Relaxed structures: Fm-3m K2SiF6(111) on R-3 MgPdF6(0001)

3 cells of K2SiF6(111) on 4 of MgPdF6(0001), with [11-2] along [1-210]; the film is strained by +0.4% and +0.4% in the plane and −0.1% along its normal. The learned potential PET-MAD placed the film on the substrate, for up to three pairs of terminations. DFT then relaxed up to 6 Å on each side of the interface, with the rest of the substrate held and the rest of the film rigid, and the same atoms of each slab alone.

The interface (168 F, 24 K, 16 Mg, 16 Pd and 12 Si atoms), relaxed in r2SCAN+rVV10:
236
Lattice="-9.718 0 0 4.859 -8.416 0 0 0 48" pbc="T T F"
F -4.111 -6.977 6.816
F 0.881 -6.87 6.808
F 3.22 -5.705 6.827
F -1.444 -5.635 6.781
F -4.259 -4.332 6.752
F -6.54 -2.769 6.816
F -1.549 -2.662 6.808
F 0.79 -1.497 6.827
F -3.874 -1.427 6.781
F -6.688 -0.124 6.752
F 0.851 -4.22 6.864
F -1.579 -0.012 6.864
Mg -2.387 -6.982 7.74
Mg -4.817 -2.774 7.74
Pd -4.995 -5.688 7.883
Pd 0.128 -5.561 7.887
Pd -7.424 -1.48 7.883
Pd -2.302 -1.353 7.887
F -0.806 -7.052 8.945
F -3.236 -2.844 8.945
F -3.264 -8.402 8.961
F -3.267 -5.647 8.954
F -5.694 -4.194 8.961
F -5.697 -1.438 8.954
F -5.659 -7.003 9.101
F 1.633 -5.569 9.075
F -0.815 -4.3 9.07
F -8.089 -2.795 9.101
F -0.796 -1.361 9.075
F -3.245 -0.092 9.07
Mg 0.036 -8.408 10.207
Mg -2.394 -4.2 10.207
Mg 2.404 -4.216 10.246
Mg -0.026 -0.008 10.246
F -1.609 -8.336 11.344
F 3.25 -8.336 11.344
F -3.986 -7.062 11.344
F 0.873 -7.062 11.344
F -1.694 -5.641 11.344
F 3.165 -5.641 11.344
F -4.039 -4.128 11.344
F 0.82 -4.128 11.344
F -6.415 -2.854 11.344
F -1.556 -2.854 11.344
F -4.123 -1.433 11.344
F 0.736 -1.433 11.344
Pd -2.429 -7.013 12.46
Pd 2.429 -7.013 12.46
Pd -4.859 -2.805 12.46
Pd 0 -2.805 12.46
F -3.165 -8.385 13.575
F 1.694 -8.385 13.575
F -0.874 -6.965 13.575
F 3.986 -6.965 13.575
F -3.25 -5.69 13.575
F 1.609 -5.69 13.575
F -5.595 -4.177 13.575
F -0.736 -4.177 13.575
F -3.303 -2.756 13.575
F 1.556 -2.756 13.575
F -5.679 -1.482 13.575
F -0.82 -1.482 13.575
Mg -4.859 -5.611 14.713
Mg 0 -5.611 14.713
Mg -7.288 -1.403 14.713
Mg -2.429 -1.403 14.713
F -4.123 -7.044 15.851
F 0.736 -7.044 15.851
F -6.468 -5.531 15.851
F -1.609 -5.531 15.851
F -3.986 -4.257 15.851
F 0.874 -4.257 15.851
F -6.553 -2.836 15.851
F -1.694 -2.836 15.851
F -8.898 -1.323 15.851
F -4.039 -1.323 15.851
F -6.415 -0.049 15.851
F -1.556 -0.049 15.851
Pd -2.429 -4.208 16.966
Pd 2.429 -4.208 16.966
Pd -4.859 0 16.966
Pd 0 0 16.966
F -3.301 -8.387 18.065
F 1.554 -8.372 18.075
F -0.825 -7.1 18.09
F 4.045 -7.084 18.064
F -3.142 -5.574 18.104
F 1.678 -5.572 18.072
F -5.73 -4.163 18.076
F -0.89 -4.139 18.111
F -3.258 -2.909 18.108
F 1.624 -2.873 18.062
F -5.609 -1.364 18.066
F -0.728 -1.376 18.084
Mg 2.432 -7.005 19.204
Mg 0.068 -2.788 19.235
Mg -2.454 -7.071 19.264
Mg -4.912 -2.775 19.253
F -6.511 -2.744 20.331
F -1.648 -0.013 20.316
F 0.85 -6.984 20.396
F -4.075 -6.943 20.352
F 3.241 -5.66 20.364
F -1.606 -5.595 20.445
F 0.758 -4.285 20.361
F -1.627 -2.774 20.441
F -8.861 -1.425 20.385
F -3.988 -1.417 20.363
F -6.528 -0.002 20.418
F -4.082 -4.209 20.462
Pd -4.971 -5.676 21.534
Pd 0.093 -5.644 21.526
Pd -7.318 -1.418 21.523
Pd -2.401 -1.308 21.489
Mg -2.47 -4.213 21.614
F 4.022 -7.021 22.576
F -3.383 -5.569 22.634
F 1.579 -5.634 22.622
F -5.737 -4.372 22.625
F -0.807 -4.345 22.621
F -8.064 -2.764 22.583
F -3.116 -2.682 22.62
F -0.888 -1.308 22.576
F -3.184 -0.006 22.631
F -0.709 -6.941 22.703
F -5.753 -1.47 22.663
F -8.024 -0.128 22.678
Mg -4.873 -0.071 23.606
K -6.621 -3.23 24.79
K -1.166 -0.043 24.872
K -1.674 -5.519 25.128
F -4.182 -1.257 25.132
F 0.753 -7.348 25.155
F -6.156 -0.022 25.203
F -4.137 -4.454 25.439
F 0.686 -4.168 25.446
F -1.333 -2.838 25.419
F 0.832 -1.746 25.438
F -4.006 -6.865 25.455
F -6.168 -5.776 25.454
Si -4.779 -0.084 26.278
Si -4.774 -5.689 26.4
Si 0.056 -2.906 26.383
F -3.368 -0.123 27.132
F -0.565 -7.278 27.194
F -5.487 -1.27 27.182
F -5.411 -6.913 27.398
F -3.384 -5.634 27.388
F -5.506 -4.518 27.388
F -0.698 -4.071 27.376
F 1.429 -2.968 27.389
F -0.591 -1.677 27.366
K 1.736 -5.664 27.515
K -3.16 -2.908 27.508
K -8.069 -0.118 27.51
K -4.786 -5.701 29.808
K 0.073 -2.895 29.808
K -4.786 -0.09 29.808
F -2.425 -7.333 29.964
F 2.338 -6.927 29.964
F 0.307 -5.644 29.963
F 2.434 -4.528 29.964
F -2.521 -4.122 29.964
F -4.552 -2.839 29.963
F -2.425 -1.723 29.964
F -7.38 -1.317 29.964
F -9.411 -0.034 29.963
Si 1.693 -5.7 30.944
Si -3.166 -2.894 30.944
Si -8.025 -0.089 30.944
F -3.81 -7.277 31.925
F 0.952 -6.872 31.926
F 3.08 -5.756 31.926
F 1.049 -4.472 31.925
F -3.907 -4.067 31.926
F -1.779 -2.951 31.926
F -3.81 -1.666 31.925
F -8.766 -1.261 31.926
F -6.638 -0.145 31.926
K -1.546 -5.701 32.08
K -6.405 -2.896 32.08
K -1.546 -0.09 32.08
K 1.693 -5.701 34.369
K -3.166 -2.895 34.369
K -8.025 -0.09 34.369
F 4.054 -7.333 34.524
F -0.902 -6.927 34.524
F -2.932 -5.644 34.523
F -0.805 -4.528 34.524
F -5.761 -4.122 34.524
F -7.791 -2.839 34.523
F -5.664 -1.723 34.524
F -0.902 -1.317 34.524
F -2.932 -0.034 34.523
Si -1.546 -5.7 35.505
Si -6.405 -2.894 35.505
Si -1.546 -0.089 35.505
F 2.668 -7.277 36.486
F -2.287 -6.872 36.486
F -0.159 -5.756 36.486
F -2.191 -4.472 36.486
F -7.146 -4.067 36.486
F -5.018 -2.951 36.486
F -7.05 -1.666 36.486
F -2.287 -1.261 36.486
F -0.159 -0.145 36.486
K -4.786 -5.701 36.641
K 0.073 -2.896 36.641
K -4.786 -0.09 36.641
K -1.55 -5.699 38.937
K -6.41 -2.894 38.937
K -1.55 -0.088 38.937
F 0.767 -7.315 39.142
F -4.11 -6.902 39.144
F -6.174 -5.689 39.145
F -4.092 -4.509 39.142
F 0.749 -4.096 39.144
F -1.315 -2.883 39.145
F 0.767 -1.704 39.142
F -4.11 -1.291 39.144
F -6.174 -0.078 39.145
Si -4.791 -5.699 40.138
Si 0.068 -2.894 40.138
Si -4.791 -0.089 40.138
F -0.618 -7.292 41.093
F -5.497 -6.899 41.094
F -3.397 -5.711 41.089
F -5.477 -4.486 41.093
F -0.638 -4.094 41.094
F 1.462 -2.905 41.089
F -0.618 -1.681 41.093
F -5.497 -1.289 41.094
F -3.397 -0.1 41.089
K 1.687 -5.7 41.185
K -3.172 -2.894 41.185
K -8.031 -0.089 41.185

The strained slab of Fm-3m K2SiF6(111) alone (72 F, 24 K and 12 Si atoms), relaxed in r2SCAN+rVV10:
108
Lattice="-9.718 0 0 4.859 -8.416 0 0 0 30.24" pbc="T T F"
K -1.544 -5.698 7.183
K -6.403 -2.892 7.183
K -1.544 -0.087 7.182
F 0.774 -7.298 7.266
F -4.089 -6.908 7.269
F -6.179 -5.696 7.269
F -4.084 -4.492 7.266
F 0.77 -4.103 7.269
F -1.32 -2.89 7.269
F 0.775 -1.687 7.266
F -4.089 -1.297 7.269
F -6.179 -0.085 7.269
Si -4.784 -5.698 8.22
Si 0.075 -2.892 8.22
Si -4.784 -0.087 8.22
F -0.613 -7.303 9.217
F -5.477 -6.892 9.219
F -3.401 -5.7 9.217
F -5.472 -4.498 9.217
F -0.618 -4.086 9.22
F 1.458 -2.894 9.217
F -0.613 -1.692 9.216
F -5.477 -1.282 9.219
F -3.401 -0.09 9.217
K 1.695 -5.698 9.408
K -3.164 -2.892 9.408
K -8.022 -0.087 9.408
K -4.781 -5.696 11.705
K 0.078 -2.89 11.705
K -4.781 -0.085 11.705
F -2.419 -7.329 11.861
F 2.343 -6.922 11.861
F 0.313 -5.64 11.86
F 2.44 -4.523 11.861
F -2.516 -4.117 11.861
F -4.546 -2.834 11.86
F -2.419 -1.718 11.861
F -7.375 -1.312 11.861
F -9.405 -0.029 11.86
Si 1.699 -5.695 12.841
Si -3.161 -2.89 12.841
Si -8.02 -0.084 12.841
F -3.805 -7.272 13.822
F 0.957 -6.867 13.823
F 3.086 -5.751 13.823
F 1.054 -4.467 13.822
F -3.902 -4.062 13.823
F -1.773 -2.946 13.823
F -3.805 -1.661 13.822
F -8.761 -1.256 13.823
F -6.632 -0.141 13.823
K -1.541 -5.696 13.977
K -6.4 -2.891 13.977
K -1.541 -0.085 13.977
K 1.698 -5.696 16.266
K -3.161 -2.89 16.266
K -8.02 -0.085 16.266
F 4.059 -7.329 16.421
F -0.897 -6.922 16.421
F -2.927 -5.64 16.421
F -0.799 -4.523 16.421
F -5.755 -4.117 16.421
F -7.786 -2.834 16.421
F -5.658 -1.718 16.421
F -0.896 -1.312 16.421
F -2.927 -0.029 16.421
Si -1.541 -5.695 17.402
Si -6.4 -2.89 17.402
Si -1.541 -0.084 17.402
F 2.674 -7.272 18.383
F -2.282 -6.867 18.383
F -0.154 -5.751 18.383
F -2.185 -4.467 18.383
F -7.141 -4.062 18.383
F -5.013 -2.946 18.383
F -7.044 -1.661 18.383
F -2.282 -1.256 18.383
F -0.154 -0.141 18.383
K -4.78 -5.696 18.538
K 0.078 -2.891 18.538
K -4.78 -0.085 18.538
K -1.545 -5.694 20.834
K -6.404 -2.889 20.834
K -1.545 -0.084 20.834
F 0.773 -7.31 21.039
F -4.105 -6.897 21.041
F -6.168 -5.684 21.042
F -4.086 -4.504 21.039
F 0.754 -4.092 21.041
F -1.31 -2.878 21.042
F 0.773 -1.699 21.039
F -4.105 -1.286 21.041
F -6.168 -0.073 21.042
Si -4.786 -5.695 22.035
Si 0.073 -2.889 22.035
Si -4.786 -0.084 22.035
F -0.613 -7.287 22.99
F -5.491 -6.894 22.991
F -3.392 -5.706 22.986
F -5.472 -4.481 22.99
F -0.632 -4.089 22.991
F 1.467 -2.901 22.986
F -0.613 -1.676 22.99
F -5.491 -1.284 22.991
F -3.392 -0.095 22.986
K 1.692 -5.695 23.082
K -3.167 -2.89 23.082
K -8.026 -0.084 23.082
